Relaxed point defects in Sr2Al2O5 (Ima2)

Each is one defect in a periodic cell, named by the atoms that it adds and removes. Nearby atoms may have rearranged, and its site needn't be the most stable one. Unless it was free, the lattice is the bulk crystal's, which may come from another functional.

One interstitial F atom (Al20FO50Sr20, charge -1), loosely relaxed in r2SCAN:
91
Lattice="-7.4335 2.7735 8.1345 7.4335 2.7735 8.1345 -7.4335 8.3206 -2.7115" pbc="T T T"
O -3.642 4.029 -1.115
Al -7.32 8.306 0.022
F -1.728 2.811 0.107
Sr -5.731 5.356 0.056
O -5.321 8.586 0.073
O 0.059 1.355 1.398
O -7.329 6.919 1.382
O -7.506 9.681 1.404
O -3.677 7.263 1.801
O -5.138 5.082 2.622
O -1.986 5.233 2.649
Sr -1.588 2.784 2.766
Sr -9.139 8.325 2.76
Sr -5.752 8.319 2.766
Sr -1.643 8.368 2.787
Al -3.613 5.866 2.851
O 0.161 4.142 4.1
O -7.323 6.868 4.065
O -0.09 6.894 4.079
O -7.511 9.691 4.085
O -11.136 9.699 4.339
O -3.67 6.51 4.486
O 2.118 2.469 5.437
O -5.352 2.982 5.444
O -2.147 3.031 5.413
Sr -5.752 5.432 5.371
O -9.365 8.071 5.395
Al -7.443 8.284 5.429
Al 0.075 8.291 5.443
O -5.341 8.562 5.369
O -2.136 8.644 5.378
Sr -9.187 10.995 5.443
Al 0.065 2.742 5.467
Sr -1.632 5.434 5.451
Sr 1.689 5.611 5.526
Sr -13.069 10.964 5.483
Sr -5.785 11.062 5.469
Sr -1.625 11.077 5.461
Al -3.732 2.301 5.56
Al 3.725 3.163 5.591
Al -3.717 7.91 5.557
Al -11.126 8.379 5.734
O -7.468 4.116 6.805
O 0.057 4.081 6.785
O -7.25 6.882 6.813
O -0.164 6.925 6.799
O -7.555 9.662 6.817
O 0.155 9.673 6.824
O -11.137 9.505 7.073
O 3.753 3.903 7.166
O -3.709 7.307 7.202
O -5.236 10.849 7.948
O -2.067 10.895 8.005
O -5.259 5.172 8.076
O -2.107 5.192 8.078
Al 3.517 5.379 8.101
Sr -9.093 8.158 8.133
Sr -5.741 8.443 8.137
Sr -1.665 8.439 8.102
Al -3.669 11.603 8.113
Al -7.157 5.459 8.164
Al -0.102 5.466 8.176
O 1.76 5.586 8.228
Al -7.566 11.08 8.154
O -9.526 11.359 8.194
Al -3.684 5.921 8.265
Al -11.138 10.686 8.322
O -0.039 4.097 9.546
O -7.208 6.894 9.509
O -0.227 6.933 9.543
O -7.521 9.707 9.493
O -7.323 12.447 9.535
O -3.717 12.183 9.745
O 3.792 4.732 9.769
O -3.697 6.547 9.894
Sr 1.632 5.537 10.842
O -5.298 8.633 10.789
O -2.122 8.643 10.818
Sr -5.704 5.48 10.943
Sr -1.696 5.466 10.943
Al -7.394 8.309 10.852
Al -0.197 8.315 10.857
Sr -5.713 11.056 10.881
Al -3.714 7.925 10.975
O -0.128 6.929 12.231
O -7.318 12.473 12.237
O -3.717 7.253 12.576
O -5.449 10.839 13.537
O -2.111 5.241 13.557
Al 0.062 5.523 13.603
Sr -1.693 8.37 13.69

One interstitial Be atom (Al20BeO50Sr20, charge +2), loosely relaxed in r2SCAN:
91
Lattice="-7.4335 2.7735 8.1345 7.4335 2.7735 8.1345 -7.4335 8.3206 -2.7115" pbc="T T T"
O -2.255 3.086 -0.075
O -5.375 8.519 -0.061
Sr -5.795 5.414 0.021
Al -7.319 8.291 -0.013
O 0.104 1.385 1.287
O -7.317 6.901 1.382
O -7.395 9.711 1.404
O -3.76 7.267 1.689
Sr -1.305 2.733 2.601
O -2.295 4.95 2.568
Sr -9.046 8.322 2.74
O -4.84 4.753 2.77
Al -3.647 5.998 2.803
Sr -5.751 8.322 2.778
Sr -1.747 8.395 2.795
Be -3.543 3.835 3.091
O -7.313 6.857 4.044
O -7.495 9.748 4.043
O 0.214 4.123 4.058
O -0.172 6.867 4.052
O -3.695 6.721 4.358
O -11.048 10.198 4.381
O -3.105 3.528 4.584
Sr -5.716 5.343 5.292
O -9.43 8.104 5.325
Al -4.008 2.333 5.442
O 2.202 2.465 5.416
Al 0.387 2.741 5.425
O -5.68 2.771 5.365
Sr -1.685 5.414 5.359
Al -7.401 8.297 5.424
Al -0.174 8.329 5.43
O -5.398 8.605 5.373
Al -11.072 8.737 5.449
O -2.129 8.656 5.425
Sr -13.198 11.02 5.396
Sr 1.664 5.692 5.484
Sr -5.826 11.046 5.522
Al -3.757 7.989 5.555
Al 3.748 3.241 5.69
O 0.045 4.099 6.696
O -7.501 4.167 6.773
O -7.234 6.918 6.769
O -0.156 6.953 6.763
O -7.591 9.705 6.816
O 0.107 9.664 6.796
O -11.156 9.269 7.115
O -3.735 7.358 7.172
O 3.669 3.76 7.379
O -5.024 10.865 7.854
O -5.228 5.181 7.99
O -2.089 5.277 8.006
O -9.641 11.366 8.04
Sr -1.652 2.813 8.122
Al -7.094 5.522 8.063
Al -0.14 5.553 8.116
Sr -5.733 8.522 8.093
Sr -1.725 8.496 8.109
Al -7.789 11.064 8.134
O -1.934 11.09 8.053
Sr 5.813 2.798 8.173
O 1.939 5.716 8.169
Al -3.684 5.972 8.217
Sr -9.101 8.149 8.155
Al -11.207 10.623 8.192
Al -3.579 11.677 8.311
Al 3.615 5.216 8.422
O -0.076 4.14 9.474
O -7.149 6.909 9.46
O -0.236 6.958 9.502
O -7.606 9.68 9.494
O -7.544 12.372 9.468
O -3.718 6.609 9.862
O -3.727 11.923 10.032
O 3.755 5.052 10.273
Sr -5.616 5.419 10.846
Sr 1.373 5.459 10.835
Al -7.206 8.302 10.822
Al -0.345 8.328 10.848
O -5.356 8.622 10.802
O -2.17 8.677 10.781
Sr -5.879 11.047 10.842
Sr -1.784 5.488 10.891
Al -3.751 7.957 11.005
O -0.227 6.954 12.168
O -7.446 12.436 12.241
O -3.722 7.334 12.653
O -5.223 10.812 13.359
O -2.089 5.33 13.603
Al -0.116 5.515 13.587
Sr -1.667 8.419 13.69

One interstitial Be atom (Al20BeO50Sr20), loosely relaxed in r2SCAN:
91
Lattice="-7.4335 2.7735 8.1345 7.4335 2.7735 8.1345 -7.4335 8.3206 -2.7115" pbc="T T T"
O -2.251 3.137 -0.038
Sr -5.731 5.491 0.038
Al -7.159 8.296 0.005
O -5.258 8.546 0.007
O 0.051 1.329 1.315
O -7.311 6.975 1.338
O -7.43 9.665 1.284
O -3.59 6.944 1.575
Sr -1.548 2.6 2.489
Sr -9.111 8.355 2.628
O -5.548 5.322 2.695
Sr -5.721 8.346 2.786
Sr -1.734 8.303 2.76
Al -3.896 5.821 2.869
O -2.532 4.748 3.035
O 0.282 4.203 4.002
O -7.524 9.755 4.014
O -0.09 6.89 4.064
O -7.329 6.956 4.075
Be -2.872 3.913 4.274
O -3.774 6.836 4.27
O -11.099 10.188 4.371
O -1.875 3.042 5.087
O 2.125 2.466 5.342
Al 0.049 2.809 5.328
O -9.51 8.077 5.278
Sr -5.759 5.369 5.381
Al -7.474 8.334 5.379
Al -0.002 8.355 5.431
O -2.083 8.577 5.448
O -5.354 8.703 5.422
Al -11.119 8.761 5.419
Sr -5.812 11.082 5.426
Al -3.973 2.515 5.462
O -5.73 2.772 5.502
Al 3.714 3.172 5.546
Sr 1.714 5.651 5.469
Al -3.748 8.012 5.541
Sr -1.704 11.037 5.504
Sr -1.622 5.694 5.555
O 0.104 4.207 6.733
O -7.602 4.177 6.817
O -7.293 6.932 6.769
O -0.059 7.011 6.787
O -7.602 9.694 6.765
O 0.166 9.71 6.809
O -3.735 7.277 7.117
O -11.139 9.331 7.05
O 3.678 3.812 7.167
O -5.313 5.228 8.045
O -2.315 10.754 8.026
Sr -5.777 2.755 8.071
Sr -1.652 2.864 8.082
O -2.092 5.285 8.058
Al -7.205 5.526 8.08
O 2.011 5.827 8.081
Sr -5.765 8.425 8.064
O -5.497 10.866 8.11
Al -7.496 11.097 8.12
O -9.527 11.353 8.061
Al 0.041 5.577 8.158
Al -3.708 5.932 8.216
Sr -9.107 8.234 8.15
Sr -1.674 8.425 8.151
Al -11.093 10.612 8.208
Al 3.626 5.173 8.273
Al -3.862 11.494 8.276
O 0.077 4.193 9.478
O -7.249 6.889 9.472
O -0.142 6.931 9.486
O -7.591 9.62 9.539
O -7.47 12.411 9.479
O -3.709 6.605 9.835
O 3.617 4.532 9.887
O -3.809 12.125 9.908
O -5.272 8.664 10.746
Sr -1.69 5.485 10.837
Al -7.11 8.316 10.841
Al -0.045 8.345 10.847
O -2.075 8.653 10.768
Sr -5.849 11.122 10.849
Sr -5.658 5.457 10.865
Sr 1.606 5.607 10.936
Al -3.67 7.962 10.946
O -0.208 6.943 12.216
O -7.48 12.443 12.259
O -3.703 7.306 12.567
O -5.311 10.873 13.398
O -2.13 5.23 13.535
Al -0.136 5.498 13.586
Sr -1.672 8.412 13.614

One interstitial Be atom (Al20BeO50Sr20, charge +1, atomic moments summing to 0.3 μB), loosely relaxed in r2SCAN:
91
Lattice="-7.4335 2.7735 8.1345 7.4335 2.7735 8.1345 -7.4335 8.3206 -2.7115" pbc="T T T"
O -2.365 3.227 -0.137
Sr -5.768 5.508 0.002
Al -7.395 8.258 -0.003
O -5.543 8.371 0.021
O 0.069 1.375 1.282
O -7.416 6.891 1.398
O -3.768 7.308 1.641
O -2.315 4.964 2.529
Sr -1.323 2.749 2.58
O -4.841 4.777 2.709
Al -3.654 6.032 2.742
Sr -5.775 8.317 2.73
Sr -1.714 8.374 2.715
Sr -9.08 8.342 2.773
Be -3.557 3.857 3.037
O 0.207 4.123 4.048
O -7.307 6.861 4.049
O -0.038 1.408 4.132
O -0.181 6.872 4.069
O -7.493 9.743 4.056
O -3.698 6.699 4.322
O -11.004 10.197 4.331
O -3.133 3.549 4.526
Sr -5.716 5.35 5.29
Al -4.002 2.363 5.421
O 2.177 2.462 5.441
Al 0.363 2.743 5.428
O -5.668 2.811 5.405
Sr -1.698 5.393 5.355
O -9.38 8.143 5.37
Al -7.363 8.298 5.44
Al -0.277 8.321 5.437
O -5.376 8.599 5.354
O -2.157 8.65 5.403
Sr 1.66 5.695 5.491
Al -3.759 7.952 5.522
Al -11.02 8.775 5.454
Sr -13.17 10.989 5.45
Sr -5.811 11.043 5.492
Sr -9.081 11.109 5.505
Sr -9.109 5.668 5.578
Al 3.751 3.201 5.676
O 0.028 4.09 6.692
O -7.519 4.175 6.786
O -7.201 6.904 6.775
O -0.181 6.957 6.763
O 0.03 9.638 6.793
O -7.476 9.672 6.814
O -11.163 9.471 7.041
O -3.725 7.257 7.111
O 3.673 3.781 7.361
O -5.166 10.929 7.913
O -5.23 5.152 8
O -2.064 5.252 8.026
O -2.022 11.061 8.023
Al -7.061 5.514 8.063
Al -0.128 5.562 8.12
O 1.896 5.747 8.146
Sr -1.762 8.445 8.139
Sr -5.687 8.468 8.109
Sr 5.798 2.792 8.163
Al -3.671 5.914 8.229
Sr -9.111 8.275 8.151
Al -11.184 10.843 8.164
Al -7.579 11.034 8.163
O -9.404 11.156 8.151
Al -3.651 11.687 8.296
Al 3.572 5.258 8.38
O -0.024 4.145 9.472
O -7.129 6.887 9.457
O -0.258 6.957 9.513
O -7.475 9.647 9.528
O -7.46 12.388 9.507
O -3.706 6.684 9.809
O -3.737 11.951 10.01
O 3.729 5.044 10.223
Sr -5.578 5.326 10.843
Sr 1.359 5.508 10.839
Al -7.155 8.284 10.827
O -2.187 8.703 10.842
Sr -1.818 5.361 10.888
Al -0.383 8.319 10.862
O -5.336 8.62 10.859
Sr -5.837 11.046 10.92
Al -3.743 7.94 11.03
O -0.244 6.947 12.177
O -7.435 12.425 12.267
O -3.716 7.303 12.664
O -5.112 10.764 13.37
O -2.075 5.3 13.631
Al -0.104 5.516 13.604

One interstitial N atom (Al20NO50Sr20, charge -3), loosely relaxed in r2SCAN:
91
Lattice="-7.4335 2.7735 8.1345 7.4335 2.7735 8.1345 -7.4335 8.3206 -2.7115" pbc="T T T"
O -2.132 3.113 -0.082
Sr -5.743 5.539 0.023
Al -7.465 8.313 0
O -5.312 8.565 -0.041
O -7.388 6.955 1.333
O -7.48 9.653 1.326
O -0.142 1.387 1.357
O -3.72 6.914 1.565
O -5.548 5.405 2.601
O -1.892 5.405 2.602
Al -7.414 5.553 2.688
Al -0.026 5.554 2.689
Sr -5.659 8.195 2.706
Sr -1.783 8.196 2.71
Sr -9.093 8.363 2.741
Sr -1.751 2.905 2.842
Al -3.72 5.588 3.008
O 0.172 4.155 4.059
O -7.306 6.916 4.088
O -0.137 6.917 4.089
O -7.363 9.653 4.1
N -3.722 4.094 4.156
O -3.722 6.887 4.221
O -11.155 10.228 4.354
O 2.136 2.416 5.331
Al -3.721 2.648 5.332
O -9.57 8.07 5.259
Al 0.065 2.692 5.434
Sr -5.701 5.315 5.374
Sr -1.741 5.314 5.373
Sr 1.644 5.663 5.402
Al -7.286 8.307 5.421
Al -0.159 8.307 5.421
Al -11.154 8.8 5.392
O -5.653 2.775 5.52
O -1.79 2.775 5.519
Al 3.711 3.153 5.518
O -5.33 8.626 5.501
O -2.114 8.627 5.501
Sr -5.735 11.057 5.473
Sr -1.709 11.057 5.47
Al -3.722 7.937 5.565
O -7.642 4.159 6.795
O 0.198 4.16 6.796
O -7.308 6.938 6.772
O -0.136 6.937 6.772
O -7.533 9.688 6.789
O 0.089 9.688 6.788
O -11.154 9.372 7.025
O 3.711 3.798 7.141
O -3.721 7.221 7.156
Sr -5.814 2.764 8.087
Sr -1.629 2.763 8.084
O -5.33 5.19 8.075
O -2.114 5.189 8.075
Al -7.466 5.541 8.123
Al 0.022 5.541 8.123
O 2.124 5.888 8.053
O -5.318 10.791 8.072
O -2.121 10.794 8.073
Al -7.42 11.087 8.135
O -9.558 11.334 8.094
Al 3.712 5.177 8.229
Sr -9.134 8.311 8.157
Sr -5.759 8.361 8.164
Sr -1.684 8.363 8.163
Al -11.153 10.615 8.23
Al -3.722 5.866 8.255
Al -3.72 11.493 8.264
O 0.13 4.16 9.492
O -7.3 6.897 9.462
O -0.145 6.898 9.462
O -7.49 9.728 9.468
O -7.396 12.426 9.462
O 3.713 4.467 9.809
O -3.721 6.536 9.883
O -3.721 12.163 9.859
Sr -5.792 5.441 10.836
Sr -1.65 5.441 10.837
O -5.317 8.633 10.768
O -2.126 8.633 10.768
Sr -5.783 11.135 10.874
Sr 1.74 5.677 10.976
Al -3.721 7.934 10.961
O -0.181 6.929 12.194
O -7.513 12.427 12.235
O -3.721 7.33 12.603
O -5.306 10.845 13.394
O -2.149 5.188 13.465
Sr -1.653 8.437 13.537
Al -0.073 5.465 13.568

One interstitial N atom (Al20NO50Sr20, charge -1), loosely relaxed in r2SCAN:
91
Lattice="-7.4335 2.7735 8.1345 7.4335 2.7735 8.1345 -7.4335 8.3206 -2.7115" pbc="T T T"
Al -7.392 8.322 0.028
O -5.437 8.601 0.021
Sr -5.693 5.408 0.097
O -2.502 3.549 0.398
N -3.712 4.162 1.337
O -0.056 1.425 1.369
O -7.326 6.942 1.352
O -3.695 7.199 1.683
Al -3.642 5.695 2.635
Sr -1.687 2.907 2.65
O -5.481 5.364 2.723
Al -7.4 5.545 2.704
Sr -9.111 8.241 2.707
O -1.807 5.47 2.768
Sr -5.73 8.285 2.758
Sr -1.682 8.355 2.769
O -0.136 1.414 4.115
O 0.154 4.135 4.123
O -7.407 6.921 4.09
O 0.029 6.971 4.095
O -7.622 9.723 4.071
O -3.721 6.484 4.337
O -11.114 9.948 4.332
O -2.444 8.85 5.198
O -2.149 3.131 5.32
Sr -5.694 11.022 5.332
Al -0.299 2.779 5.445
O -5.334 3.075 5.379
Sr -5.765 5.497 5.352
Sr -1.647 5.589 5.37
Al -3.835 7.879 5.425
Al -7.452 8.303 5.432
Al 0.306 8.283 5.423
O -5.496 8.46 5.382
Al -3.727 2.403 5.485
Sr 1.734 5.472 5.466
O -9.487 8.021 5.463
Al -11.095 8.687 5.541
Sr -13.129 11.097 5.474
Sr -1.674 11.087 5.472
O 2.501 2.247 5.56
Al 3.936 3.186 5.578
Sr -9.12 11.128 5.567
O -0.103 6.969 6.732
O 0.018 4.07 6.757
O -7.476 4.173 6.849
O -7.493 9.701 6.793
O 0.17 9.666 6.76
O 3.935 4.306 6.934
O -7.356 6.873 6.862
O -3.682 7.234 7.055
O -11.191 9.509 7.055
O -5.239 5.201 8.044
O 1.803 5.601 7.991
O -2.029 5.257 8.062
Al -0.035 5.49 8.117
Sr -5.729 8.326 8.134
Sr -1.624 8.372 8.076
O -5.286 10.711 8.139
O -2.013 10.792 8.116
Al -7.189 11.091 8.148
O -9.712 11.539 8.09
Al -7.082 5.514 8.179
Al -3.643 5.917 8.197
Sr -9.11 8.468 8.223
Al -3.665 11.392 8.194
Al 3.487 5.324 8.342
Al -11.238 10.753 8.278
O 0.133 4.101 9.526
O -7.183 6.887 9.517
O -0.128 6.907 9.483
O -7.442 9.764 9.489
O -7.234 12.46 9.494
O 3.682 4.104 9.553
O -3.693 12.222 9.724
O -3.712 6.586 9.784
Sr 1.733 5.639 10.833
O -5.304 8.606 10.81
O -2.109 8.628 10.755
Sr -5.681 11.04 10.844
Sr -1.639 5.51 10.89
Al -3.694 7.922 10.897
Al -7.373 8.352 10.864
Sr -5.68 5.494 11.058
O -0.095 6.947 12.219
O -7.195 12.457 12.237
O -3.672 7.117 12.424
O -5.239 10.715 13.549
O -1.869 5.334 13.598
Al 0.049 5.534 13.579
Sr -1.652 8.345 13.607

One interstitial N atom (Al20NO50Sr20, charge +1, atomic moments summing to 1.5 μB), loosely relaxed in r2SCAN:
91
Lattice="-7.4335 2.7735 8.1345 7.4335 2.7735 8.1345 -7.4335 8.3206 -2.7115" pbc="T T T"
O -2.114 3.063 -0.041
Sr -5.741 5.502 0.009
Al -7.425 8.307 0.003
O -5.339 8.574 -0.042
O -0.094 1.38 1.344
O -7.325 6.949 1.352
O -3.691 7.214 1.709
Sr -1.602 2.801 2.638
O -5.399 5.328 2.626
O -2.005 5.32 2.646
Al -7.391 5.534 2.691
Al -0.004 5.51 2.689
Sr -9.056 8.238 2.72
Sr -5.706 8.281 2.724
Sr -1.696 8.327 2.723
Al -3.706 5.855 2.85
N -3.616 3.918 3.985
O -7.499 9.754 4.032
O -0.09 1.402 4.081
O 0.109 4.116 4.091
O -7.313 6.922 4.064
O -0.086 6.908 4.063
O -3.727 6.582 4.444
O -11.052 10.211 4.476
O -2.889 3.572 5.032
O 2.18 2.438 5.324
O -9.492 8.096 5.318
Al 0.354 2.73 5.404
Sr -5.788 5.441 5.444
Sr 1.709 5.669 5.409
Al -7.406 8.323 5.407
Al -0.009 8.348 5.408
O -5.351 8.593 5.372
O -2.101 8.565 5.382
O -5.625 2.897 5.456
Al 3.762 3.17 5.545
Sr -1.592 5.627 5.46
Al -11.108 8.755 5.503
Sr -5.723 11.028 5.513
Sr -1.682 11.013 5.464
Al -4.054 2.283 5.589
Al -3.733 7.927 5.558
O 0.145 4.118 6.727
O -7.622 4.16 6.787
O -7.328 6.935 6.766
O -0.047 6.969 6.766
O -7.524 9.698 6.775
O 0.112 9.688 6.784
O -11.149 9.331 7.14
O 3.719 3.763 7.184
O -3.713 7.324 7.195
O -5.276 5.214 8.029
O -2.048 5.277 8.024
O -9.533 11.362 8.048
Al -7.495 5.538 8.089
Al 0.05 5.559 8.12
O 2.092 5.812 8.065
Sr -9.107 8.277 8.126
Sr -5.773 8.356 8.145
O -5.3 10.787 8.111
O -2.067 10.851 8.11
Al -7.476 11.082 8.14
Sr -5.81 2.82 8.162
Sr -1.599 2.846 8.185
Al -3.68 5.917 8.237
Sr -1.659 8.385 8.151
Al -11.146 10.685 8.244
Al 3.71 5.148 8.259
Al -3.7 11.479 8.286
O 0.126 4.167 9.477
O -7.328 6.885 9.466
O -0.101 6.918 9.472
O -7.55 9.691 9.475
O -7.371 12.429 9.464
O 3.706 4.515 9.891
O -3.695 6.515 9.885
O -3.709 12.085 9.945
Sr -5.737 5.461 10.772
Sr -1.661 5.481 10.837
Sr 1.629 5.608 10.847
O -5.372 8.523 10.783
O -2.13 8.61 10.761
Sr -5.851 10.948 10.814
Al -3.726 7.905 10.959
O -0.137 6.948 12.185
O -7.399 12.454 12.218
O -3.707 7.324 12.611
O -5.28 10.869 13.389
O -2.076 5.255 13.486
Sr -1.672 8.419 13.534
Al -0.09 5.507 13.565

One interstitial N atom (Al20NO50Sr20, charge -2, atomic moments summing to 0.7 μB), loosely relaxed in r2SCAN:
91
Lattice="-7.4335 2.7735 8.1345 7.4335 2.7735 8.1345 -7.4335 8.3206 -2.7115" pbc="T T T"
O -2.125 3.094 -0.068
Sr -5.736 5.523 0.02
Al -7.435 8.306 0.001
O -5.316 8.566 -0.032
O -7.353 6.94 1.343
O -7.491 9.656 1.329
O -0.126 1.386 1.355
O -3.721 6.924 1.576
O -5.513 5.347 2.655
O -1.93 5.347 2.657
Al -7.411 5.54 2.699
Al -0.031 5.54 2.7
Sr -5.672 8.232 2.722
Sr -1.771 8.232 2.724
Sr -9.092 8.334 2.729
Sr -1.708 2.844 2.784
Al -3.722 5.641 2.963
N -3.722 4.069 4.147
O 0.166 4.155 4.062
O -7.307 6.916 4.087
O -0.136 6.917 4.088
O -7.414 9.674 4.088
O -3.722 6.86 4.246
O -11.155 10.201 4.355
O 2.129 2.423 5.338
O -9.56 8.067 5.269
Al -3.721 2.59 5.363
Al 0.046 2.714 5.421
Sr -5.731 5.388 5.409
Sr -1.712 5.387 5.408
Sr 1.658 5.65 5.406
Al -7.33 8.317 5.418
Al -0.114 8.317 5.418
Al -11.155 8.782 5.405
O -5.595 2.847 5.464
O -1.847 2.847 5.464
Al 3.711 3.149 5.521
O -5.344 8.625 5.476
O -2.1 8.625 5.476
Sr -5.746 11.052 5.464
Sr -1.697 11.052 5.462
Al -3.722 7.959 5.561
O -7.619 4.162 6.789
O 0.176 4.163 6.789
O -7.317 6.937 6.771
O -0.127 6.937 6.771
O -7.55 9.688 6.788
O 0.107 9.689 6.788
O -11.154 9.372 7.032
O 3.712 3.792 7.144
O -3.721 7.244 7.152
Sr -5.797 2.781 8.092
Sr -1.646 2.78 8.091
O -5.327 5.207 8.062
O -2.116 5.206 8.063
Al -7.466 5.543 8.122
Al 0.021 5.542 8.122
O 2.117 5.869 8.067
O -5.328 10.791 8.076
O -2.11 10.793 8.077
Al -7.448 11.08 8.136
O -9.555 11.336 8.103
Al 3.712 5.165 8.233
Al -3.722 5.886 8.25
Sr -9.14 8.296 8.155
Sr -5.768 8.365 8.162
Sr -1.675 8.365 8.162
Al -11.153 10.622 8.232
Al -3.72 11.475 8.261
O 0.116 4.16 9.49
O -7.311 6.895 9.469
O -0.132 6.895 9.469
O -7.524 9.714 9.478
O -7.386 12.429 9.464
O 3.713 4.466 9.821
O -3.722 6.542 9.878
O -3.721 12.145 9.861
Sr -5.777 5.449 10.843
Sr -1.666 5.45 10.844
O -5.324 8.625 10.771
O -2.12 8.625 10.77
Sr 1.699 5.617 10.917
Sr -5.784 11.107 10.863
Al -3.722 7.935 10.958
O -0.175 6.927 12.196
O -7.462 12.447 12.223
O -3.721 7.318 12.596
O -5.316 10.84 13.404
O -2.14 5.195 13.473
Sr -1.668 8.424 13.539
Al -0.054 5.487 13.556

One interstitial N atom (Al20NO50Sr20, atomic moments summing to 0.7 μB), loosely relaxed in r2SCAN:
91
Lattice="-7.4335 2.7735 8.1345 7.4335 2.7735 8.1345 -7.4335 8.3206 -2.7115" pbc="T T T"
Al -7.41 8.316 0.026
O -5.461 8.585 -0.003
Sr -5.737 5.438 0.066
O -2.806 3.739 0.272
O -0.069 1.435 1.349
N -3.681 4.243 1.293
O -7.328 6.934 1.351
O -3.695 7.288 1.718
Sr -1.649 2.873 2.667
O -5.453 5.382 2.727
Al -7.395 5.546 2.703
Al -3.665 5.815 2.68
Sr -9.101 8.224 2.72
O -1.868 5.426 2.758
Sr -5.756 8.307 2.755
Sr -1.655 8.38 2.758
O -0.144 1.413 4.102
O 0.134 4.128 4.101
O -7.404 6.912 4.088
O 0.007 6.949 4.089
O -7.614 9.72 4.066
O -3.72 6.497 4.375
O -11.108 10 4.395
O -2.44 8.836 5.2
O -2.146 3.108 5.3
Sr -5.731 10.959 5.303
Al -0.287 2.773 5.439
O -5.319 3.057 5.359
Sr -5.757 5.494 5.359
Sr 1.706 5.47 5.443
Sr -1.655 5.572 5.389
Al -7.46 8.286 5.434
Al 0.301 8.273 5.415
O -5.502 8.446 5.391
Sr -1.62 11.039 5.45
O 2.475 2.274 5.51
Al -3.719 2.372 5.509
Al -3.837 7.884 5.46
O -9.479 8.037 5.457
Sr -13.125 11.101 5.469
Al 3.943 3.158 5.566
Al -11.095 8.691 5.56
O -0.09 6.962 6.732
O 0.031 4.071 6.753
O -7.461 4.167 6.831
O -7.474 9.711 6.79
O 0.169 9.653 6.754
O -7.366 6.869 6.862
O 3.97 4.146 7.023
O -3.68 7.25 7.094
O -11.209 9.444 7.112
O 1.832 5.619 8.004
O -9.736 11.533 8.042
O -5.236 5.211 8.05
O -2.014 5.272 8.068
Al -0.029 5.492 8.115
Sr -5.724 8.319 8.139
Sr -1.635 8.366 8.085
O -5.252 10.73 8.071
O -1.999 10.8 8.098
Al -7.145 11.103 8.133
Al -7.068 5.506 8.157
Al -3.635 5.918 8.223
Sr -9.072 8.529 8.204
Al -3.639 11.413 8.224
Sr -1.682 2.822 8.271
Al 3.46 5.193 8.303
Al -11.258 10.754 8.27
O 0.159 4.11 9.514
O -7.25 6.879 9.497
O -0.107 6.909 9.482
O -7.424 9.764 9.485
O -7.205 12.459 9.474
O 3.777 4.302 9.718
O -3.703 6.544 9.833
O -3.687 12.125 9.812
Sr 1.725 5.657 10.836
O -5.325 8.556 10.803
O -2.112 8.609 10.751
Sr -1.627 5.494 10.882
Al -3.697 7.9 10.925
Al -7.382 8.333 10.861
Sr -5.687 11.01 10.852
Sr -5.682 5.482 11.041
O -0.072 6.942 12.206
O -7.196 12.451 12.228
O -3.664 7.186 12.503
O -5.239 10.717 13.524
O -1.863 5.325 13.556
Al 0.072 5.532 13.561
Sr -1.633 8.342 13.577

One interstitial N atom (Al20NO50Sr20, charge +2, atomic moments summing to 0.8 μB), loosely relaxed in r2SCAN:
91
Lattice="-7.4335 2.7735 8.1345 7.4335 2.7735 8.1345 -7.4335 8.3206 -2.7115" pbc="T T T"
O -2.07 3.045 0.004
Sr -5.767 5.506 0.013
Al -7.384 8.276 -0.004
O -5.307 8.539 0.012
O -0.022 1.349 1.342
O -7.354 6.971 1.339
O -3.595 7.114 1.691
Sr -1.539 2.622 2.632
O -5.596 5.387 2.643
Sr -9.07 8.261 2.722
Sr -5.766 8.346 2.718
Sr -1.677 8.365 2.741
Al -4.016 5.961 2.875
O -2.715 4.725 2.966
N -3.521 3.924 3.756
O -0.065 6.866 4.031
O -7.495 9.779 4.032
O -0.044 1.404 4.1
O 0.181 4.15 4.067
O -7.341 6.96 4.087
O -3.765 6.616 4.437
O -11.035 10.22 4.431
O -2.848 3.584 4.906
O 2.189 2.461 5.33
O -9.5 8.105 5.334
Al 0.368 2.77 5.412
O -5.603 2.915 5.419
Sr -5.82 5.443 5.447
Al -7.404 8.337 5.405
Al 0.043 8.354 5.407
O -5.353 8.627 5.38
O -2.093 8.558 5.365
Sr -1.674 11.013 5.444
Al -4.008 2.338 5.536
Al 3.777 3.181 5.54
Sr -1.593 5.632 5.474
Sr 1.757 5.678 5.488
Al -11.115 8.775 5.481
Sr -5.714 11.064 5.519
Al -3.738 7.958 5.556
O 0.146 4.144 6.723
O -7.596 4.161 6.794
O -7.327 6.942 6.791
O -0.04 6.978 6.759
O -7.53 9.694 6.787
O 0.131 9.692 6.776
O -11.151 9.32 7.128
O 3.73 3.807 7.162
O -3.711 7.324 7.179
O -2.072 5.264 8.002
Sr -5.785 2.82 8.132
O -5.315 5.258 8.054
Al -7.439 5.533 8.105
Al 0.012 5.567 8.131
O 2.121 5.851 8.078
Sr -9.094 8.254 8.109
Sr -5.753 8.366 8.101
Sr -1.667 8.404 8.126
O -5.331 10.787 8.129
O -2.067 10.876 8.085
Al -7.465 11.078 8.136
O -9.509 11.331 8.065
Sr -1.594 2.845 8.178
Al -3.691 5.927 8.233
Al -11.116 10.652 8.242
Al 3.732 5.162 8.273
Al -3.718 11.469 8.279
O 0.115 4.171 9.467
O -7.326 6.921 9.531
O -0.147 6.914 9.456
O -7.565 9.636 9.524
O -7.374 12.416 9.464
O 3.683 4.49 9.879
O -3.676 6.527 9.88
O -3.7 12.092 9.927
Sr -5.684 5.418 10.784
Sr -1.661 5.462 10.843
Sr 1.614 5.624 10.843
Al -7.102 8.291 10.847
Al -0.067 8.327 10.833
O -5.275 8.584 10.757
O -2.067 8.609 10.768
Sr -5.816 11.023 10.812
Al -3.659 7.909 10.954
O -0.178 6.944 12.199
O -7.382 12.454 12.21
O -3.693 7.329 12.597
O -5.301 10.893 13.386
O -2.07 5.25 13.497
Al -0.079 5.528 13.555
Sr -1.674 8.42 13.572
